Relaxed structures from a DFT study of propene adsorbed on bare Cu(111)

They can include metastable forms and reference structures, such as a clean host or a free molecule. Learned potentials proposed many of the starting structures, and made any amorphous part.

A slab (C3Cu64H6), relaxed in r2SCAN+rVV10 with the first 32 atoms held:
73
Lattice="10.07 0 0 -5.035 8.7209 0 0 0 27" pbc="T T F"
Cu 0 1.454 5
Cu 2.518 1.454 5
Cu 5.035 1.454 5
Cu 7.553 1.454 5
Cu -1.259 3.634 5
Cu 1.259 3.634 5
Cu 3.776 3.634 5
Cu 6.294 3.634 5
Cu -2.518 5.814 5
Cu 0 5.814 5
Cu 2.518 5.814 5
Cu 5.035 5.814 5
Cu -3.776 7.994 5
Cu -1.259 7.994 5
Cu 1.259 7.994 5
Cu 3.776 7.994 5
Cu 1.259 0.727 7.056
Cu 3.776 0.727 7.056
Cu 6.294 0.727 7.056
Cu 8.811 0.727 7.056
Cu 0 2.907 7.056
Cu 2.518 2.907 7.056
Cu 5.035 2.907 7.056
Cu 7.553 2.907 7.056
Cu -1.259 5.087 7.056
Cu 1.259 5.087 7.056
Cu 3.776 5.087 7.056
Cu 6.294 5.087 7.056
Cu -2.518 7.267 7.056
Cu 0 7.267 7.056
Cu 2.518 7.267 7.056
Cu 5.035 7.267 7.056
Cu 2.481 0.022 9.09
Cu 4.995 0.044 9.129
Cu 7.515 0.021 9.091
Cu 10.033 0.022 9.094
Cu 1.224 2.204 9.089
Cu 3.757 2.192 9.131
Cu 6.235 2.192 9.134
Cu 8.774 2.203 9.088
Cu -0.036 4.383 9.089
Cu 2.48 4.381 9.091
Cu 4.996 4.383 9.09
Cu 7.519 4.382 9.087
Cu -1.293 6.557 9.086
Cu 1.22 6.562 9.091
Cu 3.738 6.561 9.096
Cu 6.256 6.561 9.097
Cu -0.047 1.482 11.126
Cu 2.447 1.473 11.105
Cu 7.524 1.477 11.103
Cu -1.301 3.664 11.116
Cu 1.208 3.664 11.12
Cu 3.725 3.687 11.11
Cu 6.256 3.693 11.097
Cu -2.564 5.84 11.131
Cu -0.046 5.839 11.125
Cu 2.468 5.844 11.132
Cu 4.985 5.848 11.133
Cu -3.832 8.018 11.128
Cu -1.325 7.989 11.092
Cu 1.221 8.009 11.112
Cu 3.733 8.019 11.127
Cu 4.982 1.486 11.342
H 3.302 1.118 13.4
C 4.193 1.74 13.409
H 5.511 0.096 13.59
C 5.435 1.182 13.561
H 7.562 1.592 13.623
H 4.044 2.8 13.595
H 6.528 3.019 13.835
C 6.621 1.951 14.049
H 6.695 1.825 15.136

A slab (C3Cu64H6), relaxed in r2SCAN+rVV10 with the first 32 atoms held:
73
Lattice="10.07 0 0 -5.035 8.7209 0 0 0 27" pbc="T T F"
Cu 0 1.454 5
Cu 2.518 1.454 5
Cu 5.035 1.454 5
Cu 7.553 1.454 5
Cu -1.259 3.634 5
Cu 1.259 3.634 5
Cu 3.776 3.634 5
Cu 6.294 3.634 5
Cu -2.518 5.814 5
Cu 0 5.814 5
Cu 2.518 5.814 5
Cu 5.035 5.814 5
Cu -3.776 7.994 5
Cu -1.259 7.994 5
Cu 1.259 7.994 5
Cu 3.776 7.994 5
Cu 1.259 0.727 7.056
Cu 3.776 0.727 7.056
Cu 6.294 0.727 7.056
Cu 8.811 0.727 7.056
Cu 0 2.907 7.056
Cu 2.518 2.907 7.056
Cu 5.035 2.907 7.056
Cu 7.553 2.907 7.056
Cu -1.259 5.087 7.056
Cu 1.259 5.087 7.056
Cu 3.776 5.087 7.056
Cu 6.294 5.087 7.056
Cu -2.518 7.267 7.056
Cu 0 7.267 7.056
Cu 2.518 7.267 7.056
Cu 5.035 7.267 7.056
Cu 2.464 0.013 9.123
Cu 4.996 0.023 9.09
Cu 7.516 0.024 9.088
Cu 10.056 0.009 9.138
Cu 1.22 2.203 9.089
Cu 3.744 2.202 9.088
Cu 6.259 2.202 9.091
Cu 8.774 2.199 9.09
Cu -0.038 4.38 9.095
Cu 2.481 4.381 9.097
Cu 5.001 4.377 9.089
Cu 7.514 4.381 9.092
Cu -1.298 6.561 9.093
Cu 1.222 6.563 9.093
Cu 3.739 6.562 9.09
Cu 6.257 6.584 9.13
Cu -0.051 1.499 11.113
Cu 2.48 1.517 11.091
Cu 4.99 1.483 11.122
Cu 7.503 1.483 11.122
Cu -1.307 3.658 11.13
Cu 1.208 3.667 11.131
Cu 3.729 3.662 11.132
Cu 6.246 3.656 11.127
Cu -2.557 5.819 11.111
Cu -0.042 5.836 11.123
Cu 2.461 5.838 11.124
Cu 4.968 5.814 11.097
Cu -1.285 8.021 11.104
Cu 1.21 8.022 11.125
Cu 3.707 8.018 11.104
Cu -3.822 8.017 11.34
C -3.012 7.681 13.394
H -2.071 8.224 13.382
H 0.856 0.713 13.589
H -2.953 6.612 13.579
H 3.718 8.122 13.638
C -4.2 8.345 13.559
H 4.624 6.612 13.854
C 4.627 7.684 14.061
H 4.571 7.823 15.147

A slab (C3Cu64H6), relaxed in r2SCAN+rVV10 with the first 32 atoms held:
73
Lattice="10.07 0 0 -5.035 8.7209 0 0 0 27" pbc="T T F"
Cu 0 1.454 5
Cu 2.518 1.454 5
Cu 5.035 1.454 5
Cu 7.553 1.454 5
Cu -1.259 3.634 5
Cu 1.259 3.634 5
Cu 3.776 3.634 5
Cu 6.294 3.634 5
Cu -2.518 5.814 5
Cu 0 5.814 5
Cu 2.518 5.814 5
Cu 5.035 5.814 5
Cu -3.776 7.994 5
Cu -1.259 7.994 5
Cu 1.259 7.994 5
Cu 3.776 7.994 5
Cu 1.259 0.727 7.056
Cu 3.776 0.727 7.056
Cu 6.294 0.727 7.056
Cu 8.811 0.727 7.056
Cu 0 2.907 7.056
Cu 2.518 2.907 7.056
Cu 5.035 2.907 7.056
Cu 7.553 2.907 7.056
Cu -1.259 5.087 7.056
Cu 1.259 5.087 7.056
Cu 3.776 5.087 7.056
Cu 6.294 5.087 7.056
Cu -2.518 7.267 7.056
Cu 0 7.267 7.056
Cu 2.518 7.267 7.056
Cu 5.035 7.267 7.056
Cu 2.481 0.02 9.097
Cu 4.998 0.02 9.098
Cu 7.516 0.021 9.098
Cu 10.033 0.021 9.098
Cu 1.221 2.202 9.097
Cu 3.74 2.202 9.099
Cu 6.257 2.202 9.098
Cu 8.775 2.201 9.098
Cu -0.038 4.382 9.097
Cu 2.48 4.382 9.098
Cu 4.999 4.382 9.098
Cu 7.517 4.382 9.097
Cu -1.296 6.561 9.097
Cu 1.222 6.562 9.097
Cu 3.739 6.562 9.098
Cu 6.257 6.562 9.099
Cu -0.047 1.48 11.13
Cu 2.467 1.478 11.123
Cu 4.991 1.478 11.124
Cu 7.508 1.48 11.129
Cu -1.305 3.66 11.129
Cu 1.211 3.661 11.127
Cu 3.729 3.665 11.124
Cu 6.25 3.662 11.124
Cu -2.563 5.841 11.129
Cu -0.046 5.841 11.129
Cu 2.471 5.842 11.13
Cu 4.989 5.842 11.129
Cu -3.823 8.021 11.13
Cu -1.305 8.02 11.126
Cu 1.213 8.02 11.129
Cu 3.73 8.021 11.129
H 4.759 1.777 13.751
H 3.867 3.304 13.894
H 3.015 1.779 14.078
C 3.961 2.288 14.3
H 6.097 1.31 15.732
C 4.245 2.312 15.763
C 5.331 1.796 16.327
H 3.497 2.793 16.39
H 5.489 1.842 17.397

A slab (C3Cu64H6), relaxed in rev-vdW-DF2 with the first 32 atoms held:
73
Lattice="10.204 0 0 -5.102 8.8369 0 0 0 27.3591" pbc="T T F"
Cu 0 1.473 5.066
Cu 2.551 1.473 5.066
Cu 5.102 1.473 5.066
Cu 7.653 1.473 5.066
Cu -1.276 3.682 5.066
Cu 1.276 3.682 5.066
Cu 3.826 3.682 5.066
Cu 6.378 3.682 5.066
Cu -2.551 5.891 5.066
Cu 0 5.891 5.066
Cu 2.551 5.891 5.066
Cu 5.102 5.891 5.066
Cu -3.826 8.1 5.066
Cu -1.276 8.1 5.066
Cu 1.276 8.1 5.066
Cu 3.826 8.1 5.066
Cu 1.276 0.737 7.15
Cu 3.826 0.737 7.15
Cu 6.378 0.737 7.15
Cu 8.928 0.737 7.15
Cu 0 2.946 7.15
Cu 2.551 2.946 7.15
Cu 5.102 2.946 7.15
Cu 7.653 2.946 7.15
Cu -1.276 5.155 7.15
Cu 1.276 5.155 7.15
Cu 3.826 5.155 7.15
Cu 6.378 5.155 7.15
Cu -2.551 7.364 7.15
Cu 0 7.364 7.15
Cu 2.552 7.364 7.15
Cu 5.102 7.364 7.15
Cu 2.517 0.019 9.207
Cu 5.065 0.043 9.249
Cu 7.618 0.018 9.207
Cu 10.169 0.02 9.213
Cu 1.242 2.233 9.205
Cu 3.812 2.219 9.248
Cu 8.895 2.231 9.204
Cu -0.034 4.439 9.21
Cu 2.516 4.437 9.209
Cu 5.067 4.44 9.208
Cu 7.622 4.438 9.207
Cu -1.307 6.642 9.205
Cu 1.24 6.647 9.209
Cu 3.791 6.646 9.214
Cu 6.343 6.646 9.216
Cu 6.32 2.22 9.252
Cu 2.485 1.49 11.242
Cu 7.631 1.493 11.242
Cu 6.345 3.732 11.249
Cu -1.335 8.098 11.242
Cu -0.042 1.498 11.273
Cu -1.314 3.708 11.267
Cu 1.231 3.708 11.269
Cu 3.782 3.73 11.254
Cu -2.592 5.914 11.28
Cu -0.041 5.913 11.274
Cu 2.507 5.917 11.279
Cu 5.058 5.922 11.28
Cu -3.875 8.122 11.278
Cu 1.242 8.112 11.256
Cu 3.788 8.122 11.274
Cu 5.056 1.503 11.5
H 3.376 1.275 13.608
C 4.334 1.799 13.661
H 5.468 0.015 13.815
C 5.504 1.11 13.826
H 7.668 1.297 13.827
H 4.294 2.878 13.835
H 6.79 2.822 14.141
C 6.778 1.735 14.305
H 6.876 1.548 15.39

A slab (C3Cu64H6), relaxed in vdW-DF2 with the first 32 atoms held:
73
Lattice="10.6168 0 0 -5.3084 9.1944 0 0 0 28.4661" pbc="T T F"
Cu 0 1.533 5.271
Cu 2.655 1.533 5.271
Cu 5.308 1.533 5.271
Cu 7.963 1.533 5.271
Cu -1.327 3.831 5.271
Cu 1.327 3.831 5.271
Cu 3.981 3.831 5.271
Cu 6.636 3.831 5.271
Cu -2.655 6.13 5.271
Cu 0 6.13 5.271
Cu 2.655 6.13 5.271
Cu 5.308 6.13 5.271
Cu -3.981 8.428 5.271
Cu -1.327 8.428 5.271
Cu 1.327 8.428 5.271
Cu 3.981 8.428 5.271
Cu 1.327 0.766 7.439
Cu 3.981 0.766 7.439
Cu 6.636 0.766 7.439
Cu 9.289 0.766 7.439
Cu 0 3.065 7.439
Cu 2.655 3.065 7.439
Cu 5.308 3.065 7.439
Cu 7.963 3.065 7.439
Cu -1.327 5.363 7.439
Cu 1.327 5.363 7.439
Cu 3.981 5.363 7.439
Cu 6.636 5.363 7.439
Cu -2.655 7.662 7.439
Cu 0 7.662 7.439
Cu 2.655 7.662 7.439
Cu 5.308 7.662 7.439
Cu 2.631 0.013 9.585
Cu 5.284 0.02 9.597
Cu 7.94 0.012 9.583
Cu 10.594 0.014 9.587
Cu 1.303 2.314 9.584
Cu 3.962 2.31 9.596
Cu 6.607 2.31 9.597
Cu 9.269 2.314 9.583
Cu -0.023 4.611 9.588
Cu 2.629 4.611 9.585
Cu 5.286 4.612 9.585
Cu 7.942 4.612 9.585
Cu -1.35 6.908 9.585
Cu 1.304 6.908 9.584
Cu 3.958 6.909 9.588
Cu 6.612 6.91 9.589
Cu -0.022 1.547 11.743
Cu 2.622 1.544 11.729
Cu 7.95 1.544 11.724
Cu -1.349 3.845 11.742
Cu 1.304 3.845 11.742
Cu 3.956 3.854 11.73
Cu 6.616 3.851 11.731
Cu -2.676 6.143 11.744
Cu -0.022 6.143 11.743
Cu 2.63 6.144 11.745
Cu 5.285 6.145 11.744
Cu -4.005 8.442 11.744
Cu -1.354 8.436 11.733
Cu 1.307 8.436 11.73
Cu 3.959 8.441 11.742
Cu 5.284 1.548 11.781
H 7.876 1.062 14.643
H 3.752 1.654 14.774
C 4.769 1.988 14.938
H 4.929 3.06 14.974
H 5.56 0.055 15.088
C 5.774 1.121 15.123
C 7.206 1.499 15.393
H 7.345 2.582 15.387
H 7.532 1.113 16.364

The free adsorbate (C3H6), relaxed in rev-vdW-DF2:
9
C3H6
C 0.981 0.651 0.744
C 0.301 -0.383 0.248
C -0.873 -0.278 -0.672
H 0.71 1.681 0.497
H 1.831 0.512 1.412
H 0.609 -1.398 0.523
H -1.764 -0.754 -0.233
H -0.679 -0.799 -1.624
H -1.116 0.769 -0.896

The free adsorbate (C3H6), relaxed in vdW-DF2:
9
C3H6
C 0.985 0.652 0.748
C 0.306 -0.383 0.25
C -0.878 -0.279 -0.677
H 0.717 1.675 0.507
H 1.828 0.515 1.412
H 0.611 -1.391 0.52
H -1.763 -0.749 -0.236
H -0.686 -0.801 -1.619
H -1.12 0.76 -0.903
